Relaxed structures from a DFT study of these cases:
- HfCl4 adsorbed on a full inhibitor layer of acetic acid (bound by AcOH → C2H3O2* + ½ H2; 7.6 per nm²) on bare Ru(0001)
- the reaction [C2H3O2]* + HfCl4 → Cl* + [C2H3O2]HfCl3* at a full inhibitor layer of acetic acid (bound by AcOH → C2H3O2* + ½ H2; 7.6 per nm²) on bare Ru(0001)
- the reaction HfCl4 → HfCl3* + Cl* at a full inhibitor layer of acetic acid (bound by AcOH → C2H3O2* + ½ H2; 7.6 per nm²) on bare Ru(0001)
- HfCl4 adsorbed on a full inhibitor layer of acetic acid (bound by AcOH → C2H3O2* + ½ H2; 7.6 per nm²), less one molecule per cell, on bare Ru(0001)
- the reaction [C2H3O2]* + HfCl4 → Cl* + [C2H3O2]HfCl3* at a full inhibitor layer of acetic acid (bound by AcOH → C2H3O2* + ½ H2; 7.6 per nm²), less one molecule per cell, on bare Ru(0001)
- the reaction HfCl4 → HfCl3* + Cl* at a full inhibitor layer of acetic acid (bound by AcOH → C2H3O2* + ½ H2; 7.6 per nm²), less one molecule per cell, on bare Ru(0001)

They can include metastable forms and reference structures, such as a clean host or a free molecule. Learned potentials proposed many of the starting structures, and made any amorphous part.

A slab (C22Cl4H33HfO22Ru100), relaxed in r2SCAN+rVV10 with the first 50 atoms held:
182
Lattice="13.485 0 0 -6.7425 11.6784 0 0 0 30" pbc="T T F"
Ru 0 1.557 6
Ru 2.697 1.557 6
Ru 5.394 1.557 6
Ru 8.091 1.557 6
Ru 10.788 1.557 6
Ru -1.349 3.893 6
Ru 1.348 3.893 6
Ru 4.045 3.893 6
Ru 6.742 3.893 6
Ru 9.439 3.893 6
Ru -2.697 6.229 6
Ru 0 6.229 6
Ru 2.697 6.229 6
Ru 5.394 6.229 6
Ru 8.091 6.229 6
Ru -4.046 8.564 6
Ru -1.349 8.564 6
Ru 1.348 8.564 6
Ru 4.045 8.564 6
Ru 6.742 8.564 6
Ru -5.394 10.9 6
Ru -2.697 10.9 6
Ru 0 10.9 6
Ru 2.697 10.9 6
Ru 5.394 10.9 6
Ru 1.348 0.779 8.126
Ru 4.045 0.779 8.126
Ru 6.742 0.779 8.126
Ru 9.439 0.779 8.126
Ru 12.136 0.779 8.126
Ru 0 3.114 8.126
Ru 2.697 3.114 8.126
Ru 5.394 3.114 8.126
Ru 8.091 3.114 8.126
Ru 10.788 3.114 8.126
Ru -1.349 5.45 8.126
Ru 1.348 5.45 8.126
Ru 4.045 5.45 8.126
Ru 6.742 5.45 8.126
Ru 9.439 5.45 8.126
Ru -2.697 7.786 8.126
Ru 0 7.786 8.126
Ru 2.697 7.786 8.126
Ru 5.394 7.786 8.126
Ru 8.091 7.786 8.126
Ru -4.046 10.121 8.126
Ru -1.349 10.121 8.126
Ru 1.348 10.121 8.126
Ru 4.045 10.121 8.126
Ru 6.742 10.121 8.126
Ru 0.001 1.568 10.246
Ru 2.691 6.223 10.248
Ru -1.349 8.559 10.241
Ru 4.043 8.565 10.244
Ru 6.75 8.563 10.22
Ru -5.393 10.904 10.248
Ru 5.392 10.912 10.242
Ru 2.705 1.554 10.255
Ru 5.405 1.554 10.272
Ru 8.088 1.56 10.281
Ru 10.786 1.561 10.261
Ru -1.348 3.896 10.259
Ru 1.349 3.897 10.254
Ru 4.055 3.889 10.256
Ru 6.744 3.893 10.265
Ru 9.436 3.89 10.257
Ru -2.703 6.226 10.258
Ru -0.007 6.227 10.258
Ru 5.392 6.222 10.252
Ru 8.093 6.221 10.255
Ru -4.044 8.556 10.252
Ru 1.351 8.565 10.25
Ru -2.698 10.896 10.255
Ru -0.006 10.902 10.279
Ru 2.692 10.908 10.262
Ru 5.433 7.804 12.246
Ru 6.77 0.743 12.333
Ru 1.348 0.754 12.28
Ru 4.07 0.781 12.304
Ru 9.483 0.792 12.326
Ru 12.137 0.781 12.281
Ru 0.032 3.117 12.297
Ru 2.677 3.122 12.288
Ru 5.394 3.079 12.314
Ru 8.109 3.147 12.315
Ru 10.802 3.151 12.298
Ru 4.052 5.448 12.286
Ru -1.381 5.452 12.309
Ru 1.338 5.481 12.3
Ru 6.706 5.457 12.315
Ru 9.427 5.479 12.275
Ru -2.698 7.8 12.291
Ru 0.024 7.772 12.285
Ru 2.736 7.801 12.283
Ru 8.083 7.782 12.287
Ru -4.076 10.141 12.293
Ru -1.366 10.078 12.286
Ru 1.334 10.124 12.294
Ru 4.047 10.104 12.284
Ru 6.73 10.09 12.252
O -2.26 8.646 14.15
Cl 6.753 8.554 14.221
O 1.326 0.556 14.331
O 12.02 0.743 14.322
O 2.491 3.146 14.349
O 4.173 5.476 14.334
O 0.154 7.636 14.341
O 2.987 7.932 14.348
O 6.907 0.476 14.445
O 9.774 0.809 14.414
O 4.18 0.906 14.376
O 5.31 2.847 14.387
O 0.252 3.115 14.358
O 10.922 3.341 14.369
O 8.198 3.45 14.361
O -1.548 5.335 14.408
O 6.413 5.516 14.392
O 1.285 5.703 14.366
O 4.051 9.898 14.361
O 1.224 10.183 14.359
O -4.281 10.309 14.384
C 10.922 0.765 14.944
C 1.375 3.134 14.934
C 5.276 5.484 14.943
C 0.772 6.708 14.931
C 3.574 8.88 14.935
C -4.904 11.256 14.94
C 4.725 1.887 14.959
C -1.98 4.288 14.965
C 0.725 11.159 14.982
C -2.655 8.518 15.331
C 8.365 3.83 15.513
O -3.473 7.598 15.673
O 8.799 5.031 15.807
H -1.983 10.439 15.884
H 7.912 1.904 16.18
C -2.07 9.45 16.336
C 11.023 0.709 16.44
C 1.378 3.159 16.433
C -1.798 4.122 16.443
C 5.224 5.519 16.44
C 0.88 6.829 16.421
C 3.76 8.778 16.421
C -5.122 11.212 16.419
C 4.705 1.889 16.458
C 0.83 11.098 16.482
C 8.071 2.879 16.623
H -1.23 3.209 16.601
H -1.07 9.079 16.569
H -6.185 11.023 16.589
H 1.145 7.856 16.668
H 4.783 9.054 16.679
H 12.037 0.95 16.752
H 3.961 1.194 16.84
H 5.687 1.583 16.813
H 0.754 2.352 16.816
H 4.523 2.894 16.831
H 2.387 3.067 16.82
H 0.948 4.1 16.771
H 4.224 5.27 16.79
H 1.631 6.151 16.817
H 5.485 6.523 16.78
H 3.547 7.77 16.765
H 0.891 10.062 16.806
H 4.057 11.372 16.766
H 1.747 11.606 16.783
H 1.861 0.498 16.862
H 10.314 1.387 16.906
H 10.729 3.983 16.945
H 5.96 4.844 16.873
H -1.279 4.963 16.886
H -0.089 6.626 16.881
H 3.083 9.47 16.925
H -4.554 10.419 16.889
H -0.011 11.584 16.969
H 7.18 3.204 17.159
Hf 9.107 6.492 17.159
H -2.643 9.479 17.258
H 8.867 2.871 17.366
Cl 7.491 8.144 17.566
Cl -2.434 6.883 18.469
Cl 8.248 5.118 18.929

A slab (C22Cl4H33HfO22Ru100), relaxed in r2SCAN+rVV10 with the first 50 atoms held:
182
Lattice="13.485 0 0 -6.7425 11.6784 0 0 0 30" pbc="T T F"
Ru 0 1.557 6
Ru 2.697 1.557 6
Ru 5.394 1.557 6
Ru 8.091 1.557 6
Ru 10.788 1.557 6
Ru -1.349 3.893 6
Ru 1.348 3.893 6
Ru 4.045 3.893 6
Ru 6.742 3.893 6
Ru 9.439 3.893 6
Ru -2.697 6.229 6
Ru 0 6.229 6
Ru 2.697 6.229 6
Ru 5.394 6.229 6
Ru 8.091 6.229 6
Ru -4.046 8.564 6
Ru -1.349 8.564 6
Ru 1.348 8.564 6
Ru 4.045 8.564 6
Ru 6.742 8.564 6
Ru -5.394 10.9 6
Ru -2.697 10.9 6
Ru 0 10.9 6
Ru 2.697 10.9 6
Ru 5.394 10.9 6
Ru 1.348 0.779 8.126
Ru 4.045 0.779 8.126
Ru 6.742 0.779 8.126
Ru 9.439 0.779 8.126
Ru 12.136 0.779 8.126
Ru 0 3.114 8.126
Ru 2.697 3.114 8.126
Ru 5.394 3.114 8.126
Ru 8.091 3.114 8.126
Ru 10.788 3.114 8.126
Ru -1.349 5.45 8.126
Ru 1.348 5.45 8.126
Ru 4.045 5.45 8.126
Ru 6.742 5.45 8.126
Ru 9.439 5.45 8.126
Ru -2.697 7.786 8.126
Ru 0 7.786 8.126
Ru 2.697 7.786 8.126
Ru 5.394 7.786 8.126
Ru 8.091 7.786 8.126
Ru -4.046 10.121 8.126
Ru -1.349 10.121 8.126
Ru 1.348 10.121 8.126
Ru 4.045 10.121 8.126
Ru 6.742 10.121 8.126
Ru 0.005 1.561 10.249
Ru 9.445 3.887 10.246
Ru 8.089 6.227 10.244
Ru 4.038 8.564 10.248
Ru 6.747 8.559 10.227
Ru -5.392 10.901 10.25
Ru 5.393 10.908 10.245
Ru 2.703 1.553 10.259
Ru 5.401 1.555 10.266
Ru 8.088 1.559 10.28
Ru 10.788 1.555 10.259
Ru -1.346 3.897 10.257
Ru 1.35 3.897 10.255
Ru 4.053 3.889 10.256
Ru 6.745 3.889 10.259
Ru -2.694 6.236 10.262
Ru -0.006 6.23 10.26
Ru 2.686 6.223 10.252
Ru 5.381 6.221 10.25
Ru -4.038 8.558 10.253
Ru -1.352 8.566 10.256
Ru 1.347 8.566 10.256
Ru -2.698 10.898 10.253
Ru 0 10.903 10.264
Ru 2.691 10.904 10.264
Ru 1.353 0.742 12.29
Ru 4.07 0.779 12.305
Ru 6.769 0.752 12.319
Ru 9.482 0.791 12.323
Ru 12.139 0.77 12.286
Ru 0.037 3.109 12.295
Ru 2.677 3.123 12.291
Ru 5.394 3.077 12.311
Ru 10.825 3.125 12.289
Ru 8.127 3.151 12.301
Ru -1.375 5.437 12.308
Ru 4.039 5.447 12.291
Ru 9.41 5.436 12.267
Ru 1.33 5.479 12.306
Ru 6.683 5.457 12.295
Ru -2.705 7.795 12.312
Ru 0.005 7.778 12.297
Ru 2.722 7.802 12.287
Ru 5.424 7.802 12.251
Ru 8.067 7.793 12.27
Ru -4.058 10.129 12.295
Ru -1.359 10.113 12.272
Ru 1.322 10.129 12.306
Ru 4.044 10.101 12.287
Ru 6.731 10.083 12.256
O 8.704 4.465 14.058
Cl 6.761 8.53 14.245
O 12.018 0.705 14.333
O 4.139 5.484 14.347
O 0.101 7.618 14.344
O 1.347 0.5 14.35
O 6.926 0.556 14.407
O 9.774 0.807 14.403
O 4.178 0.901 14.386
O 5.288 2.851 14.379
O 0.255 3.078 14.353
O 2.493 3.133 14.354
O 10.989 3.266 14.362
O -1.531 5.283 14.394
O 6.375 5.494 14.383
O 1.261 5.702 14.374
O -3.007 7.676 14.366
O 2.946 7.939 14.353
O 4.045 9.886 14.364
O 1.209 10.243 14.39
O -4.257 10.254 14.362
H -1.75 9.976 14.548
C 10.919 0.76 14.947
C 1.375 3.093 14.935
C 0.726 6.693 14.938
C 3.558 8.873 14.938
C -4.873 11.194 14.941
C 4.729 1.878 14.964
C -1.981 4.252 14.961
C 5.244 5.479 14.95
C 0.735 11.252 14.98
C 8.543 4.48 15.301
C -2.825 8.334 15.401
H 8.654 2.411 15.543
H 7.04 3.066 15.535
C -1.868 9.469 15.515
H -0.896 9.07 15.807
C 8.047 3.236 15.927
O 8.859 5.522 15.985
H -2.221 10.191 16.247
C 10.986 0.747 16.445
C 1.363 3.075 16.433
C 5.226 5.502 16.447
C 0.813 6.811 16.43
C 3.766 8.754 16.42
C -5.054 11.112 16.424
C 4.762 1.887 16.463
C -1.921 4.172 16.457
O -3.44 8.003 16.488
C 0.789 11.278 16.481
H -6.121 10.98 16.624
H -1.153 3.45 16.726
H 1.052 7.841 16.692
H 4.806 8.983 16.659
H 8.085 0.48 16.809
H 11.987 1.017 16.775
H 5.793 1.763 16.795
H 0.705 2.279 16.781
H 2.361 2.934 16.832
H 4.425 2.853 16.833
H 0.967 4.025 16.794
H 4.218 5.329 16.819
H 1.572 6.143 16.831
H 5.577 6.477 16.793
H 3.514 7.756 16.765
H -4.515 10.27 16.847
H 4.023 11.417 16.797
H 1.998 0.368 16.89
H 4.152 1.086 16.876
H 10.252 1.427 16.874
H 10.626 3.803 16.87
H 5.914 4.761 16.853
H -1.675 5.133 16.9
H -0.156 6.578 16.878
H 3.139 9.477 16.943
H 1.261 10.379 16.868
H -0.22 11.35 16.886
H 8.044 3.286 17.012
Hf 9.052 6.651 17.647
Cl 7.354 8.201 18.132
Cl 8.048 4.895 18.949
Cl -2.548 6.695 19.072

A slab (C22H33O22Ru100), relaxed in r2SCAN+rVV10 with the first 50 atoms held:
177
Lattice="13.485 0 0 -6.7425 11.6784 0 0 0 25" pbc="T T F"
Ru 0 1.557 6
Ru 2.697 1.557 6
Ru 5.394 1.557 6
Ru 8.091 1.557 6
Ru 10.788 1.557 6
Ru -1.349 3.893 6
Ru 1.348 3.893 6
Ru 4.045 3.893 6
Ru 6.742 3.893 6
Ru 9.439 3.893 6
Ru -2.697 6.229 6
Ru 0 6.229 6
Ru 2.697 6.229 6
Ru 5.394 6.229 6
Ru 8.091 6.229 6
Ru -4.046 8.564 6
Ru -1.349 8.564 6
Ru 1.348 8.564 6
Ru 4.045 8.564 6
Ru 6.742 8.564 6
Ru -5.394 10.9 6
Ru -2.697 10.9 6
Ru 0 10.9 6
Ru 2.697 10.9 6
Ru 5.394 10.9 6
Ru 1.348 0.779 8.126
Ru 4.045 0.779 8.126
Ru 6.742 0.779 8.126
Ru 9.439 0.779 8.126
Ru 12.136 0.779 8.126
Ru 0 3.114 8.126
Ru 2.697 3.114 8.126
Ru 5.394 3.114 8.126
Ru 8.091 3.114 8.126
Ru 10.788 3.114 8.126
Ru -1.349 5.45 8.126
Ru 1.348 5.45 8.126
Ru 4.045 5.45 8.126
Ru 6.742 5.45 8.126
Ru 9.439 5.45 8.126
Ru -2.697 7.786 8.126
Ru 0 7.786 8.126
Ru 2.697 7.786 8.126
Ru 5.394 7.786 8.126
Ru 8.091 7.786 8.126
Ru -4.046 10.121 8.126
Ru -1.349 10.121 8.126
Ru 1.348 10.121 8.126
Ru 4.045 10.121 8.126
Ru 6.742 10.121 8.126
Ru 0.006 1.563 10.246
Ru 9.444 3.882 10.249
Ru 5.386 6.221 10.25
Ru 8.088 6.228 10.243
Ru -4.038 8.558 10.246
Ru 4.046 8.566 10.248
Ru 6.745 8.56 10.242
Ru -5.393 10.901 10.242
Ru 5.393 10.904 10.24
Ru 2.703 1.554 10.258
Ru 5.403 1.553 10.265
Ru 8.086 1.554 10.274
Ru 10.788 1.558 10.261
Ru -1.349 3.893 10.256
Ru 1.351 3.899 10.256
Ru 4.054 3.89 10.257
Ru 6.747 3.889 10.259
Ru -2.7 6.237 10.253
Ru -0.001 6.23 10.253
Ru 2.689 6.225 10.252
Ru -1.354 8.562 10.258
Ru 1.351 8.57 10.255
Ru -2.702 10.897 10.259
Ru -0.001 10.9 10.275
Ru 2.695 10.903 10.265
Ru 5.42 7.795 12.247
Ru 6.727 10.097 12.244
Ru 1.351 0.737 12.295
Ru 4.063 0.789 12.3
Ru 6.774 0.758 12.324
Ru 9.489 0.795 12.322
Ru 12.144 0.772 12.278
Ru 0.033 3.111 12.292
Ru 2.673 3.122 12.292
Ru 5.394 3.081 12.312
Ru 10.825 3.136 12.305
Ru 8.116 3.154 12.307
Ru -1.372 5.441 12.288
Ru 4.038 5.448 12.297
Ru 9.386 5.43 12.282
Ru 1.333 5.481 12.309
Ru 6.688 5.487 12.297
Ru -2.715 7.786 12.314
Ru 0.017 7.774 12.286
Ru 2.732 7.808 12.288
Ru 8.082 7.788 12.269
Ru -4.107 10.113 12.278
Ru -1.375 10.11 12.303
Ru 1.343 10.139 12.31
Ru 4.074 10.093 12.293
O 8.583 4.404 13.967
H -2.281 10.227 14.06
O 12.046 0.723 14.324
O 0.234 3.071 14.348
O -1.494 5.328 14.334
O 6.335 5.813 14.345
O 0.147 7.631 14.318
O -2.903 7.703 14.305
O -4.555 10.083 14.321
O 1.338 0.473 14.377
O 6.961 0.573 14.408
O 9.806 0.819 14.405
O 4.157 0.929 14.37
O 5.288 2.868 14.384
O 2.472 3.121 14.351
O 10.97 3.343 14.389
O 4.127 5.459 14.371
O 1.267 5.697 14.385
O 2.98 7.945 14.36
O 4.221 9.81 14.374
O 1.332 10.307 14.398
H -0.713 9.486 14.725
C 10.951 0.779 14.944
C 1.352 3.06 14.929
C 5.237 5.608 14.943
C 0.729 6.694 14.936
C 3.653 8.834 14.945
C -1.756 9.728 14.914
C -5.046 11.08 14.933
C 4.714 1.898 14.957
C -2.005 4.354 14.952
C 0.839 11.313 14.983
C 8.514 4.539 15.293
C -2.452 8.441 15.28
H 7.111 2.978 15.579
H 8.779 2.478 15.672
H -1.823 10.467 15.711
O 8.804 5.565 15.857
C 8.088 3.27 15.965
C 11.047 0.771 16.441
C 1.357 2.985 16.426
C -2 4.445 16.447
C 5.295 5.55 16.441
C 0.738 6.825 16.427
C 3.843 8.706 16.43
C -5.262 10.91 16.406
C 4.721 1.885 16.457
O -2.533 8.116 16.454
H 7.283 10.364 16.536
C 0.924 11.356 16.481
H 11.897 1.379 16.747
H 5.844 4.651 16.724
H -2.375 5.429 16.734
H 1.019 7.847 16.684
H 4.896 8.847 16.676
H 7.729 0.706 16.827
H 4.139 1.049 16.84
H 5.75 1.799 16.807
H 2.165 2.341 16.761
H 0.404 2.613 16.792
H 4.324 2.828 16.83
H 1.533 3.986 16.824
H -0.972 4.343 16.794
H 5.866 6.396 16.823
H -0.278 6.674 16.796
H 3.5 7.737 16.779
H -4.469 10.298 16.836
H 1.783 10.79 16.828
H 4.495 11.424 16.764
H 1.391 0.193 16.905
H 10.134 1.13 16.908
H 10.87 3.666 16.891
H 4.295 5.52 16.867
H 1.425 6.118 16.886
H 3.279 9.487 16.94
H 0.026 10.898 16.901
H 8.068 3.403 17.046

A slab (C22Cl4H33HfO22Ru100), relaxed in r2SCAN+rVV10 with the first 50 atoms held:
182
Lattice="13.485 0 0 -6.7425 11.6784 0 0 0 30" pbc="T T F"
Ru 0 1.557 6
Ru 2.697 1.557 6
Ru 5.394 1.557 6
Ru 8.091 1.557 6
Ru 10.788 1.557 6
Ru -1.349 3.893 6
Ru 1.348 3.893 6
Ru 4.045 3.893 6
Ru 6.742 3.893 6
Ru 9.439 3.893 6
Ru -2.697 6.229 6
Ru 0 6.229 6
Ru 2.697 6.229 6
Ru 5.394 6.229 6
Ru 8.091 6.229 6
Ru -4.046 8.564 6
Ru -1.349 8.564 6
Ru 1.348 8.564 6
Ru 4.045 8.564 6
Ru 6.742 8.564 6
Ru -5.394 10.9 6
Ru -2.697 10.9 6
Ru 0 10.9 6
Ru 2.697 10.9 6
Ru 5.394 10.9 6
Ru 1.348 0.779 8.126
Ru 4.045 0.779 8.126
Ru 6.742 0.779 8.126
Ru 9.439 0.779 8.126
Ru 12.136 0.779 8.126
Ru 0 3.114 8.126
Ru 2.697 3.114 8.126
Ru 5.394 3.114 8.126
Ru 8.091 3.114 8.126
Ru 10.788 3.114 8.126
Ru -1.349 5.45 8.126
Ru 1.348 5.45 8.126
Ru 4.045 5.45 8.126
Ru 6.742 5.45 8.126
Ru 9.439 5.45 8.126
Ru -2.697 7.786 8.126
Ru 0 7.786 8.126
Ru 2.697 7.786 8.126
Ru 5.394 7.786 8.126
Ru 8.091 7.786 8.126
Ru -4.046 10.121 8.126
Ru -1.349 10.121 8.126
Ru 1.348 10.121 8.126
Ru 4.045 10.121 8.126
Ru 6.742 10.121 8.126
Ru 0.004 1.564 10.244
Ru 9.443 3.884 10.247
Ru 5.381 6.224 10.243
Ru 4.04 8.563 10.245
Ru 6.748 8.561 10.223
Ru -5.395 10.904 10.246
Ru 5.391 10.908 10.244
Ru 2.704 1.559 10.261
Ru 5.402 1.556 10.269
Ru 8.088 1.558 10.277
Ru 10.788 1.56 10.26
Ru -1.349 3.894 10.255
Ru 1.351 3.898 10.261
Ru 4.048 3.888 10.264
Ru 6.741 3.885 10.251
Ru -2.701 6.229 10.26
Ru 0 6.227 10.259
Ru 2.692 6.216 10.267
Ru 8.09 6.225 10.252
Ru -4.04 8.556 10.252
Ru -1.35 8.565 10.259
Ru 1.352 8.564 10.253
Ru -2.694 10.899 10.258
Ru -0.004 10.9 10.264
Ru 2.694 10.906 10.259
Ru 5.431 7.804 12.244
Ru 1.35 0.748 12.284
Ru 6.775 0.749 12.321
Ru 4.066 0.789 12.304
Ru 9.487 0.793 12.321
Ru 12.14 0.776 12.281
Ru 0.026 3.113 12.289
Ru 2.67 3.127 12.31
Ru 5.395 3.08 12.316
Ru 8.108 3.145 12.291
Ru 10.808 3.14 12.301
Ru -1.374 5.443 12.293
Ru 4.075 5.45 12.3
Ru 9.407 5.45 12.272
Ru 1.337 5.477 12.316
Ru 6.693 5.467 12.266
Ru -2.705 7.792 12.302
Ru 0.021 7.774 12.288
Ru 2.735 7.792 12.29
Ru 8.072 7.792 12.275
Ru -4.073 10.139 12.286
Ru -1.374 10.091 12.311
Ru 1.337 10.128 12.295
Ru 4.044 10.096 12.286
Ru 6.731 10.085 12.255
O 8.404 4.47 14.069
O 5.21 5.607 14.19
Cl 6.782 8.519 14.249
O 1.331 0.515 14.342
O 12.036 0.716 14.327
O 0.194 3.077 14.341
O 0.128 7.646 14.341
O 6.945 0.529 14.396
O 9.794 0.794 14.405
O 4.171 0.924 14.372
O 5.314 2.855 14.407
O 2.435 3.123 14.391
O 10.89 3.361 14.391
O -1.544 5.336 14.361
O 1.236 5.701 14.397
O 3.018 7.875 14.367
O -2.692 7.956 14.353
O -1.535 9.882 14.373
O 4.035 9.872 14.362
O 1.268 10.237 14.357
O -4.263 10.277 14.357
C 10.939 0.736 14.945
C 1.301 3.052 14.942
C 0.688 6.698 14.949
C -2.159 8.94 14.94
C 3.553 8.865 14.947
C -4.871 11.219 14.935
C 4.772 1.856 14.967
C -2.055 4.353 14.962
C 0.749 11.215 14.958
C 8.429 4.354 15.32
C 5.128 5.62 15.437
H 8.862 2.319 15.531
H 7.171 2.7 15.529
H 3.018 5.354 15.491
C 8.133 3.036 15.917
O 8.718 5.363 16.062
C 3.875 5.277 16.152
O 6.149 5.919 16.154
C 11.038 0.714 16.441
C 1.24 2.963 16.439
C 0.662 6.774 16.447
C 3.706 8.796 16.434
C -2.261 8.976 16.434
C -4.983 11.174 16.427
C 4.845 1.758 16.465
H 3.972 4.243 16.486
C -2.03 4.391 16.46
C 0.758 11.17 16.457
H 5.057 0.728 16.744
H 0.357 2.402 16.736
H 4.698 8.392 16.652
H -5.932 11.608 16.738
H 4.949 11.572 16.74
H 11.507 1.642 16.768
H 2.126 2.487 16.841
H -1.026 4.137 16.797
H -2.272 5.392 16.81
H -0.313 6.428 16.794
H 0.778 7.812 16.756
H -3.099 8.372 16.776
H -2.372 10.003 16.776
H -4.901 10.154 16.786
H 1.594 10.572 16.81
H -0.165 10.688 16.785
H 2.568 0.087 16.859
H 7.538 0.493 16.881
H 10.064 0.615 16.914
H 3.879 2.021 16.893
H 5.592 2.426 16.885
H 10.75 3.685 16.891
H 1.178 3.972 16.852
H 1.436 6.159 16.897
H 2.958 8.145 16.878
H -1.348 8.564 16.866
H 3.662 9.788 16.875
H 8.142 3.061 17.006
H 3.778 5.901 17.039
Hf 7.591 6.156 17.572
Cl 6.911 8.37 17.999
Cl 9.607 6.368 18.826
Cl 6.534 4.619 18.984

A slab (C22Cl4H33HfO22Ru100), relaxed in r2SCAN+rVV10 with the first 50 atoms held:
182
Lattice="13.485 0 0 -6.7425 11.6784 0 0 0 30" pbc="T T F"
Ru 0 1.557 6
Ru 2.697 1.557 6
Ru 5.394 1.557 6
Ru 8.091 1.557 6
Ru 10.788 1.557 6
Ru -1.349 3.893 6
Ru 1.348 3.893 6
Ru 4.045 3.893 6
Ru 6.742 3.893 6
Ru 9.439 3.893 6
Ru -2.697 6.229 6
Ru 0 6.229 6
Ru 2.697 6.229 6
Ru 5.394 6.229 6
Ru 8.091 6.229 6
Ru -4.046 8.564 6
Ru -1.349 8.564 6
Ru 1.348 8.564 6
Ru 4.045 8.564 6
Ru 6.742 8.564 6
Ru -5.394 10.9 6
Ru -2.697 10.9 6
Ru 0 10.9 6
Ru 2.697 10.9 6
Ru 5.394 10.9 6
Ru 1.348 0.779 8.126
Ru 4.045 0.779 8.126
Ru 6.742 0.779 8.126
Ru 9.439 0.779 8.126
Ru 12.136 0.779 8.126
Ru 0 3.114 8.126
Ru 2.697 3.114 8.126
Ru 5.394 3.114 8.126
Ru 8.091 3.114 8.126
Ru 10.788 3.114 8.126
Ru -1.349 5.45 8.126
Ru 1.348 5.45 8.126
Ru 4.045 5.45 8.126
Ru 6.742 5.45 8.126
Ru 9.439 5.45 8.126
Ru -2.697 7.786 8.126
Ru 0 7.786 8.126
Ru 2.697 7.786 8.126
Ru 5.394 7.786 8.126
Ru 8.091 7.786 8.126
Ru -4.046 10.121 8.126
Ru -1.349 10.121 8.126
Ru 1.348 10.121 8.126
Ru 4.045 10.121 8.126
Ru 6.742 10.121 8.126
Ru 0.003 1.565 10.245
Ru 5.384 6.224 10.234
Ru -4.039 8.554 10.248
Ru 4.04 8.563 10.243
Ru 6.749 8.562 10.221
Ru -5.394 10.904 10.244
Ru 5.393 10.911 10.243
Ru 2.704 1.557 10.258
Ru 5.399 1.552 10.261
Ru 8.09 1.555 10.267
Ru 10.789 1.562 10.26
Ru -1.35 3.893 10.256
Ru 1.349 3.898 10.258
Ru 4.046 3.891 10.254
Ru 6.744 3.892 10.253
Ru 9.442 3.89 10.269
Ru -2.702 6.222 10.256
Ru 0 6.228 10.258
Ru 2.692 6.217 10.266
Ru 8.093 6.218 10.258
Ru -1.349 8.563 10.258
Ru 1.353 8.564 10.254
Ru -2.694 10.897 10.256
Ru -0.003 10.899 10.262
Ru 2.694 10.906 10.257
Ru 5.429 7.804 12.239
Ru 1.352 0.744 12.283
Ru 6.773 0.748 12.308
Ru 4.065 0.782 12.306
Ru 9.488 0.787 12.313
Ru 12.14 0.778 12.283
Ru 0.03 3.11 12.292
Ru 2.672 3.126 12.297
Ru 5.379 3.079 12.29
Ru 8.085 3.114 12.299
Ru 10.817 3.146 12.309
Ru -1.366 5.443 12.291
Ru 1.344 5.477 12.313
Ru 4.083 5.454 12.293
Ru 6.69 5.467 12.277
Ru 9.394 5.459 12.311
Ru -2.698 7.792 12.294
Ru 0.027 7.773 12.29
Ru 2.739 7.797 12.292
Ru 8.066 7.795 12.27
Ru -4.073 10.132 12.283
Ru -1.374 10.088 12.308
Ru 1.337 10.132 12.298
Ru 4.045 10.1 12.279
Ru 6.731 10.087 12.253
O 5.361 5.588 14.125
H 8.816 2.896 14.162
Cl 6.761 8.53 14.244
O 1.327 0.491 14.341
O 12.023 0.726 14.328
O 0.154 7.636 14.341
O -2.666 7.946 14.341
O 6.945 0.569 14.379
O 9.781 0.815 14.399
O 4.176 0.91 14.389
O 5.247 2.878 14.365
O 0.223 3.055 14.355
O 2.458 3.105 14.366
O 10.981 3.356 14.402
O -1.458 5.33 14.355
O 9.112 5.55 14.415
O 1.277 5.697 14.392
O 3.012 7.916 14.372
O -1.526 9.88 14.368
O 4.038 9.903 14.353
O -4.261 10.256 14.352
O 1.253 10.267 14.367
H 7.113 3.516 14.553
C 10.924 0.77 14.943
C 1.335 3.016 14.941
C 8.148 3.401 14.898
C 0.72 6.688 14.946
C -2.126 8.921 14.934
C 3.555 8.904 14.948
C -4.896 11.18 14.93
C 4.746 1.875 14.959
C -1.947 4.344 14.966
C 0.716 11.244 14.954
C 8.702 4.728 15.247
C 5.275 5.59 15.385
H 3.539 4.442 15.62
H 8.126 2.714 15.743
H 3.288 6.154 15.656
C 3.955 5.37 16.013
O 6.303 5.8 16.103
C 11.015 0.766 16.439
C 1.339 2.875 16.433
C 0.707 6.77 16.444
C -2.194 8.938 16.431
C 3.702 8.87 16.439
C -5.08 11.084 16.413
C 4.861 1.873 16.454
C -1.887 4.381 16.463
O 8.745 5.022 16.514
C 0.658 11.215 16.451
H 11.719 1.537 16.749
H 5.91 1.985 16.728
H 0.956 7.786 16.748
H 4.767 8.837 16.682
H -5.014 10.049 16.738
H -6.045 11.506 16.691
H 2.195 2.286 16.751
H 0.42 2.404 16.771
H -0.85 4.259 16.772
H -2.238 5.348 16.82
H -0.302 6.558 16.795
H -2.853 8.154 16.799
H -1.193 8.792 16.837
H -2.55 9.912 16.766
H 1.206 10.363 16.845
H -0.386 11.14 16.753
H 4.679 11.485 16.761
H 7.8 0.463 16.865
H 10.048 0.934 16.907
H 4.469 0.953 16.879
H 4.338 2.732 16.874
H 10.989 3.6 16.91
H 1.423 3.864 16.889
H 1.399 6.064 16.897
H 3.212 8.007 16.878
H 3.297 9.784 16.869
H -4.3 11.661 16.913
H 4.025 5.362 17.099
Hf 7.496 5.891 17.808
Cl 6.944 8.169 18.056
Cl 6.09 4.418 18.968
Cl 9.294 5.935 19.352
